Relaxed structures from a DFT study of interstitial H in amorphous In-Ga-Zn oxide (In:Ga:Zn = 1:2:1)

They can include metastable forms and reference structures, such as a clean host or a free molecule. Learned potentials proposed many of the starting structures, and made any amorphous part.

A periodic cell (Ga36HIn18O99Zn18, charge -1), relaxed in r2SCAN:
172
Lattice="12.9293 0 0 0 12.9293 0 0 0 12.9293" pbc="T T T"
O 11.496 6.014 0.132
O 7.42 6.373 0.17
In 5.716 5.276 0.413
Zn 12.616 7.563 0.384
Ga 4.772 12.492 0.396
In 9.426 5.967 0.547
In 8.891 2.414 0.562
Ga 2.445 10.875 0.591
Ga 7.773 11.834 0.615
O 4.48 7.374 0.664
In 5.192 9.355 0.718
O 0.997 4.038 0.766
O 0.617 0.694 1.029
O 11.538 9.121 1.032
O 3.726 4.681 1.071
Ga 11.916 1.569 1.326
O 10.225 0.923 1.445
O 5.151 1.022 1.441
O 9.306 7.929 1.416
In 2.733 6.62 1.548
O 1.177 7.883 1.502
O 4.039 11.053 1.603
O 1.175 10.871 1.891
O 6.125 4.745 2.42
O 9.22 4.936 2.413
O 7.449 12.277 2.405
O 7.74 2.201 2.484
O 6.104 8.961 2.532
Ga 0.786 12.568 2.514
Ga 0.907 3.631 2.615
Zn 7.818 8.182 2.598
Ga 10.55 8.83 2.616
O 12.33 2.562 2.821
Zn 0.588 9.193 2.753
Ga 6.222 0.98 2.999
Ga 7.702 4.007 2.993
Zn 9.306 0.938 3.137
O 2.483 2.854 3.238
In 4.192 4.235 3.186
O 9.026 9.715 3.238
O 12.163 12.874 3.418
O 11.111 7.214 3.507
Zn 3.621 11.466 3.464
O 0.502 5.105 3.598
O 3.359 6.156 3.561
O 4.976 2.415 3.809
Ga 9.769 5.993 3.84
O 11.839 9.655 3.811
Ga 8.138 11.178 3.775
O 2.112 12.804 3.787
Ga 3.33 1.391 4.122
O 8.321 7.063 4.142
O 4.715 12.918 4.069
Ga 5.576 9.338 4.26
O 3.797 9.796 4.392
O 9.447 12.289 4.428
Ga 11.877 1.633 4.524
O 0.999 8.175 4.467
O 10.067 1.936 4.676
O 6.63 10.755 4.748
O 7.044 1.012 4.779
O 7.691 4.073 4.822
In 11.444 11.444 4.793
Ga 12.077 7.941 4.949
In 1.69 6.101 5.016
Zn 12.091 4.688 5.061
Zn 4.654 6.569 5.173
O 10.223 4.977 5.272
O 5.995 7.871 5.281
In 6.078 2.93 5.523
O 12.756 2.95 5.482
O 4.83 4.657 5.497
In 2.317 9.251 5.741
Ga 7.757 7.479 5.804
In 5.929 12.438 5.846
Zn 1.279 12.64 5.758
O 2.536 1.426 5.927
O 0.782 10.734 5.932
O 12.329 0.373 5.953
In 8.797 0.909 6.014
O 12.701 6.362 5.977
O 3.075 7.249 6.229
O 2.099 4.423 6.302
Ga 8.776 4.376 6.326
O 10.989 8.259 6.413
Ga 1.32 2.813 6.49
O 10.807 11.325 6.733
O 5.058 1.574 6.921
O 8.102 8.935 6.892
O 7.734 12.293 6.931
O 8.037 6.04 6.955
O 4.329 11.87 6.994
O 7.554 2.716 7.09
Zn 3.743 4.796 7.121
Ga 3.524 0.555 7.463
Ga 11.358 12.907 7.537
In 10.033 9.644 7.639
O 9.971 1.164 7.762
O 1.849 12.545 7.759
In 12.182 7.17 7.876
O 2.493 9.433 7.859
O 9.593 4.259 8.029
O 4.967 8.487 8.009
In 0.726 10.707 8.122
Ga 3.246 7.562 8.213
Ga 6.761 8.755 8.217
Zn 4.385 10.371 8.193
Ga 6.242 2.12 8.31
O 0.927 2.44 8.256
O 1.225 6.894 8.542
O 4.031 5.872 8.59
O 12.065 9.277 8.647
Ga 8.781 6.035 8.706
Ga 7.689 11.857 8.714
Ga 9.792 2.651 8.893
O 6.462 10.462 8.864
O 12.478 12.503 8.901
O 6.56 0.514 9.095
Ga 1.086 0.754 9.069
O 10.535 6.665 9.134
O 9.416 11.032 9.059
O 3.147 1.099 9.307
O 5.168 3.279 9.251
O 7.843 7.735 9.291
Zn 5.523 5.163 9.595
Zn 0.195 3.558 9.686
O 11.404 2.477 9.76
O 7.512 5.27 9.932
O 8.387 2.47 10.145
Zn 3.436 2.909 10.097
O 4.068 10.9 10.137
O 3.091 7.966 10.252
O 1.042 10.334 10.307
In 1.304 6.298 10.495
Ga 12.379 9.364 10.49
O 1.998 4.146 10.59
Zn 3.873 12.763 10.565
O 12.441 5.084 10.69
Ga 2.731 9.744 10.684
O 7.764 11.803 10.712
Zn 6.093 10.516 10.849
O 0.692 1.108 10.879
Ga 9.576 11.254 10.945
In 7.205 0.896 11.02
Ga 10.944 6.333 11.002
Ga 11.789 1.341 11.121
Ga 8.083 3.993 11.218
In 7.354 7.257 11.241
O 12.613 7.693 11.227
O 5.276 6.006 11.331
O 10.945 10.061 11.339
O 10.5 0.005 11.475
O 9.65 4.939 11.555
O 5.805 8.726 11.638
O 5.228 0.582 11.707
Ga 4.072 7.321 11.716
O 9.579 7.622 11.708
O 3.247 2.533 12.208
O 6.495 3.519 12.255
O 2.443 6.192 12.264
H 10.2 0.151 12.397
Zn 1.838 1.15 12.492
Ga 2.471 4.23 12.544
O 3.03 9.496 12.502
O 11.729 2.438 12.621
Zn 12.264 4.305 12.591
O 2.954 12.414 12.554
Zn 5.106 2.276 12.821
Ga 10.052 9.082 12.8
O 8.976 10.645 12.805
O 7.965 0.598 12.878
O 6.092 11.181 12.91

A periodic cell (Ga36HIn18O99Zn18, charge -1), relaxed in HSE06:
172
Lattice="12.9293 0 0 0 12.9293 0 0 0 12.9293" pbc="T T T"
O 11.482 6.017 0.139
O 7.42 6.367 0.165
In 5.724 5.27 0.403
Zn 12.61 7.565 0.386
Ga 4.783 12.493 0.397
In 9.42 5.972 0.55
In 8.89 2.424 0.569
Ga 2.46 10.88 0.594
Ga 7.783 11.839 0.603
O 4.463 7.394 0.659
In 5.204 9.357 0.715
O 1.002 4.055 0.782
O 0.61 0.675 1.031
O 11.529 9.121 1.036
O 3.732 4.696 1.059
Ga 11.921 1.565 1.331
O 5.161 1.02 1.437
O 9.305 7.929 1.418
O 10.224 0.961 1.464
In 2.741 6.621 1.543
O 1.17 7.849 1.519
O 4.052 11.048 1.598
O 1.195 10.866 1.896
O 6.115 4.74 2.409
O 9.201 4.959 2.419
O 7.447 12.28 2.388
O 7.729 2.208 2.492
O 6.105 8.965 2.527
Ga 0.781 12.556 2.517
Ga 0.91 3.635 2.628
Zn 7.825 8.189 2.611
Ga 10.549 8.829 2.618
O 12.354 2.542 2.83
Zn 0.591 9.184 2.754
Ga 6.213 0.993 3
Ga 7.693 4.015 2.993
Zn 9.29 0.955 3.144
O 2.49 2.86 3.234
In 4.191 4.233 3.174
O 9.032 9.731 3.228
O 12.156 12.862 3.411
O 11.104 7.225 3.523
Zn 3.622 11.469 3.459
O 0.496 5.091 3.626
O 3.343 6.138 3.551
O 4.969 2.421 3.812
Ga 9.766 6.002 3.844
O 11.836 9.661 3.817
Ga 8.123 11.184 3.753
O 2.108 12.806 3.782
O 4.707 -0.001 4.069
Ga 3.322 1.394 4.127
O 8.332 7.08 4.16
Ga 5.574 9.339 4.254
O 3.8 9.804 4.404
O 9.42 12.294 4.42
Ga 11.875 1.628 4.527
O 0.995 8.175 4.482
O 10.067 1.917 4.693
O 6.623 10.76 4.735
O 7.034 1.012 4.78
O 7.682 4.07 4.823
In 11.39 11.452 4.756
In 1.679 6.099 5.021
Ga 12.078 7.945 4.959
Zn 12.087 4.685 5.096
Zn 4.648 6.565 5.16
O 10.212 4.971 5.264
O 5.995 7.867 5.263
In 6.07 2.933 5.52
O 12.742 2.939 5.503
O 4.83 4.656 5.497
In 2.327 9.235 5.745
Ga 7.747 7.48 5.814
In 5.928 12.438 5.834
Zn 1.274 12.619 5.758
O 12.329 0.356 5.933
O 2.529 1.427 5.924
In 8.779 0.918 6.021
O 12.698 6.369 5.992
O 0.82 10.711 5.96
O 3.071 7.239 6.225
O 2.088 4.422 6.303
Ga 8.767 4.384 6.323
O 11.003 8.265 6.429
Ga 1.317 2.81 6.491
O 10.793 11.327 6.7
O 5.045 1.587 6.919
O 8.111 8.924 6.907
O 7.719 12.308 6.931
O 8.04 6.042 6.96
O 4.353 11.884 7.005
O 7.535 2.71 7.082
Zn 3.733 4.806 7.111
Ga 3.523 0.556 7.46
Ga 11.36 12.897 7.511
In 10.045 9.657 7.623
O 9.978 1.16 7.75
O 1.86 12.542 7.757
In 12.179 7.175 7.888
O 2.513 9.416 7.858
O 9.575 4.244 8.023
O 4.988 8.494 7.995
In 0.748 10.695 8.122
Ga 3.274 7.571 8.218
Ga 6.776 8.757 8.233
Zn 4.398 10.374 8.197
Ga 6.225 2.119 8.304
O 0.933 2.436 8.257
O 4.044 5.883 8.578
O 1.204 6.894 8.566
O 12.071 9.282 8.645
Ga 8.777 6.024 8.715
Ga 7.691 11.858 8.71
Ga 9.792 2.641 8.89
O 6.475 10.46 8.875
O 12.488 12.491 8.861
O 9.413 11.019 9.046
O 6.58 0.529 9.099
Ga 1.081 0.746 9.056
O 10.536 6.643 9.136
O 5.156 3.278 9.247
O 3.149 1.089 9.305
O 7.828 7.714 9.303
Zn 5.521 5.158 9.607
Zn 0.191 3.558 9.688
O 11.404 2.473 9.758
O 7.515 5.259 9.938
Zn 3.424 2.898 10.099
O 4.073 10.9 10.139
O 8.404 2.468 10.16
O 3.109 7.973 10.255
O 1.05 10.321 10.292
In 1.288 6.293 10.502
Ga 12.382 9.362 10.484
O 1.991 4.146 10.6
Zn 3.893 12.764 10.562
O 12.438 5.086 10.704
Ga 2.739 9.744 10.684
O 7.784 11.811 10.7
O 0.685 1.083 10.867
Zn 6.111 10.514 10.856
Ga 9.589 11.253 10.932
In 7.223 0.895 11.017
Ga 10.936 6.33 11.009
Ga 11.792 1.346 11.123
Ga 8.086 3.991 11.229
O 12.611 7.696 11.23
O 5.282 6.023 11.337
In 7.356 7.256 11.25
O 10.952 10.062 11.334
O 10.509 0.004 11.46
O 9.64 4.957 11.564
O 5.25 0.58 11.706
Ga 4.057 7.311 11.722
O 9.578 7.632 11.711
O 5.84 8.736 11.661
O 3.234 2.533 12.213
O 6.47 3.532 12.24
H 10.15 0.179 12.349
O 2.441 6.192 12.253
Zn 1.828 1.133 12.486
Ga 2.465 4.23 12.547
O 3.022 9.506 12.498
O 11.757 2.432 12.625
Zn 12.262 4.312 12.606
O 2.969 12.417 12.564
Zn 5.099 2.272 12.812
Ga 10.052 9.087 12.797
O 8.978 10.645 12.792
O 8.011 0.591 12.856
O 6.1 11.188 12.914
